Relaxed structures: SrZrO3/K0.5Na0.5Ta0.5Nb0.5O3 on LaScO3(001)

Each layer is strained to the substrate's lattice, and an alloy is one ordered cell. In a superlattice, the layers' middles were held while the interfaces relaxed.

Bulk K0.5Na0.5Ta0.5Nb0.5O3, strained in its (001) plane, started from a⁻a⁻c⁻ tilts (K0.5Na0.5Ta0.5Nb0.5O3), relaxed in r2SCAN:
{"group": "P2/m", "cell": {"a": 5.733, "b": 5.733, "c": 7.882, "beta": 90.0}, "sites": [["K", "2m", 0.5, 0, 0.75], ["Na", "2n", 0.0001, 0.5, 0.75], ["Nb", "1c", 0, 0, 0.5], ["Nb", "1e", 0.5, 0.5, 0], ["O", "2m", 0.0001, 0, 0.7497], ["O", "2n", 0.4998, 0.5, 0.7503], ["O", "4o", 0.2473, 0.2515, 0.0001], ["O", "4o", 0.2484, 0.2527, 0.4999], ["Ta", "1a", 0, 0, 0], ["Ta", "1h", 0.5, 0.5, 0.5]]}

A superlattice of the two layers (5 K, 6 Na, 5 Nb, 72 O, 13 Sr, 6 Ta and 13 Zr atoms), relaxed in r2SCAN:
120
Lattice="5.733 0 0 0 5.733 0 0 -0.0003 48.6359" pbc="T T T"
O 4.477 4.204 0.055
O 0.105 0.023 1.951
K 2.809 0.004 1.98
O 2.853 2.851 2.03
Na 5.426 2.903 2.124
Nb 5.568 0.01 3.944
O 4.328 1.437 3.92
O 4.319 4.318 3.904
O 1.422 1.454 4.006
Ta 2.664 2.87 3.953
O 1.413 4.278 3.987
K 2.818 0.001 5.931
O 2.964 2.873 5.922
O 5.713 5.729 5.912
Na 5.543 2.873 5.969
Ta 0 0 7.882
O 1.418 1.442 7.881
O 4.316 1.442 7.883
Nb 2.867 2.866 7.882
O 1.417 4.29 7.881
O 4.315 4.291 7.883
O 2.865 2.866 9.85
O 0.001 0.001 9.855
K 2.867 0 9.852
Na 0.001 2.866 9.853
Nb 0 0 11.823
O 1.424 1.449 11.824
O 4.309 1.449 11.822
Ta 2.867 2.866 11.823
O 1.424 4.284 11.824
O 4.309 4.284 11.822
K 2.866 0 13.794
O 2.868 2.867 13.796
Na 5.732 2.866 13.793
O 5.732 5.732 13.791
O 1.394 1.434 15.72
O 1.395 4.304 15.745
Ta 0.155 0.003 15.765
O 4.295 1.454 15.784
Nb 3.024 2.861 15.769
O 4.297 4.271 15.803
Na 0.248 2.88 17.642
O 0.06 0.034 17.74
O 2.689 2.834 17.72
K 2.951 5.731 17.706
O 4.352 4.235 19.539
O 4.258 1.387 19.638
Nb 0.155 0.007 19.724
Ta 3.059 2.877 19.692
O 1.502 4.354 19.811
O 1.421 1.428 19.879
O 3.098 2.896 21.622
O 5.474 5.607 21.607
Sr 2.946 0.075 21.707
Na 0.093 2.975 21.712
O 1.151 1.728 23.458
O 1.751 4.632 23.537
Zr 2.841 2.866 23.745
Zr 0.04 5.731 23.749
O 4.034 1.183 23.92
O 4.519 4.101 24.045
O 0.369 0.127 25.806
Sr 5.705 2.718 25.779
O 2.489 2.93 25.809
Sr 2.913 5.573 25.783
O 4.049 1.184 27.596
O 4.551 4.054 27.579
Zr 5.732 0.009 27.891
Zr 2.871 2.87 27.889
O 1.189 1.683 28.202
O 1.682 4.551 28.173
Sr 2.836 0.17 29.958
O 3.26 2.778 29.967
Sr 0.03 3.038 29.964
O 5.342 5.635 29.966
O 1.185 1.681 31.742
O 1.681 4.548 31.742
Zr 0 0 32.045
Zr 2.867 2.866 32.045
O 4.052 1.185 32.348
O 4.548 4.051 32.348
O 0.395 0.097 34.119
Sr 5.705 2.696 34.119
O 2.472 2.963 34.119
Sr 2.895 5.563 34.119
O 4.052 1.185 35.889
O 4.548 4.051 35.889
Zr 0 0 36.193
Zr 2.867 2.866 36.193
O 1.185 1.681 36.496
O 1.681 4.548 36.496
Sr 2.838 0.169 38.267
O 3.261 2.769 38.267
Sr 0.028 3.036 38.267
O 5.338 5.636 38.267
O 1.184 1.681 40.04
O 1.683 4.549 40.044
Zr 5.73 -0.001 40.338
Zr 2.869 2.865 40.337
O 4.047 1.178 40.639
O 4.552 4.046 40.643
O 0.375 0.098 42.419
Sr 5.708 2.696 42.424
O 2.487 2.95 42.41
Sr 2.892 5.562 42.424
O 4.031 1.157 44.247
O 4.568 4.029 44.23
Zr 2.85 2.854 44.483
Zr 0.015 5.717 44.486
O 1.725 4.589 44.728
O 1.144 1.714 44.762
O 3.172 2.823 46.548
Sr 2.862 0.104 46.583
Sr 5.712 2.956 46.62
O 5.453 5.647 46.591
O 1.335 1.447 48.337
O 1.495 4.423 48.341
Ta 5.702 0.011 48.618
O 4.266 1.298 48.614
Zr 2.853 2.892 48.61
